Relaxed structures: P4/mmm CoPt(101) on P-3m1 CaMg2Bi2(0001)

3 cells of CoPt(101) on 2 of CaMg2Bi2(0001), with [10-1] along [11-20]; the film is strained by +3.5% and +2.3% in the plane and −3.2% along its normal. The learned potential PET-MAD placed the film on the substrate, for up to three pairs of terminations. DFT then relaxed up to 6 Å on each side of the interface, with the rest of the substrate held and the rest of the film rigid, and the same atoms of each slab alone.

The interface (12 Bi, 6 Ca, 18 Co, 12 Mg and 18 Pt atoms), relaxed in r2SCAN+rVV10:
66
Lattice="4.7341 0 0 0 8.1997 0 0 0 46.08" pbc="T T F"
Mg 2.366 1.37 6.619
Mg 4.733 5.47 6.619
Bi 0.001 2.736 7.238
Bi 2.368 6.836 7.238
Ca 0.005 0.002 9.207
Ca 2.372 4.101 9.207
Bi 2.367 1.367 11.067
Bi 0 5.466 11.067
Mg 0 2.733 12.06
Mg 2.367 6.833 12.06
Mg 2.367 1.367 14.029
Mg 0 5.466 14.029
Bi 0 2.733 15.022
Bi 2.367 6.833 15.022
Ca 0 0 16.87
Ca 2.367 4.1 16.87
Bi 2.367 1.367 18.717
Bi 0 5.466 18.717
Mg 0 2.733 19.71
Mg 2.367 6.833 19.71
Mg 2.367 1.367 21.68
Mg 0 5.466 21.68
Bi 4.727 2.734 22.659
Bi 2.366 6.834 22.654
Ca 4.726 0.008 24.44
Ca 2.35 4.103 24.444
Bi 0.004 5.486 26.238
Bi 2.321 1.372 26.3
Mg 4.68 2.745 26.917
Mg 2.381 6.842 26.937
Pt 0.685 6.82 28.926
Pt 0.836 1.351 28.95
Pt 0.782 4.128 28.963
Co 3.087 0.047 29.092
Co 3.033 2.787 29.083
Co 3.076 5.434 29.13
Pt 3.937 1.366 31.093
Co 1.459 2.774 31.096
Pt 3.887 4.077 31.141
Co 1.478 5.499 31.112
Co 1.485 8.089 31.066
Pt 3.865 6.836 31.155
Pt 2.264 1.347 33.19
Co 4.614 2.705 33.232
Pt 2.251 4.08 33.239
Pt 2.235 6.819 33.246
Co 4.62 8.193 33.242
Co 4.609 5.444 33.252
Pt 0.635 1.351 35.357
Co 3.002 2.718 35.357
Pt 0.635 4.084 35.357
Co 3.002 5.451 35.357
Pt 0.635 6.818 35.357
Co 3.002 8.184 35.357
Pt 3.753 1.351 37.456
Co 1.386 2.718 37.456
Pt 3.753 4.084 37.456
Co 1.386 5.451 37.456
Pt 3.753 6.818 37.456
Co 1.386 8.184 37.456
Pt 2.137 1.351 39.555
Co 4.504 2.718 39.555
Pt 2.137 4.084 39.555
Co 4.504 5.451 39.555
Pt 2.137 6.818 39.555
Co 4.504 8.184 39.555

The strained slab of P4/mmm CoPt(101) alone (18 Co and 18 Pt atoms), relaxed in r2SCAN+rVV10:
36
Lattice="4.7341 0 0 0 8.1997 0 0 0 24" pbc="T T F"
Pt 0.798 1.367 6.696
Pt 0.798 4.101 6.696
Pt 0.798 6.834 6.696
Co 3.05 2.715 6.78
Co 3.05 5.449 6.78
Co 3.05 8.182 6.78
Co 1.452 0.01 8.806
Pt 3.862 1.375 8.82
Co 1.452 2.743 8.806
Pt 3.862 4.108 8.82
Co 1.452 5.477 8.806
Pt 3.862 6.842 8.82
Co 4.611 0.006 10.933
Pt 2.249 1.362 10.934
Co 4.611 2.74 10.933
Pt 2.249 4.095 10.934
Co 4.611 5.473 10.933
Pt 2.249 6.828 10.934
Pt 0.625 1.363 13.049
Co 2.992 2.73 13.049
Pt 0.625 4.096 13.049
Co 2.992 5.463 13.049
Pt 0.625 6.83 13.049
Co 2.992 8.196 13.049
Pt 3.743 1.363 15.149
Co 1.376 2.73 15.149
Pt 3.743 4.096 15.149
Co 1.376 5.463 15.149
Pt 3.743 6.83 15.149
Co 1.376 8.196 15.149
Pt 2.127 1.363 17.247
Co 4.494 2.73 17.247
Pt 2.127 4.096 17.247
Co 4.494 5.463 17.247
Pt 2.127 6.83 17.247
Co 4.494 8.196 17.247
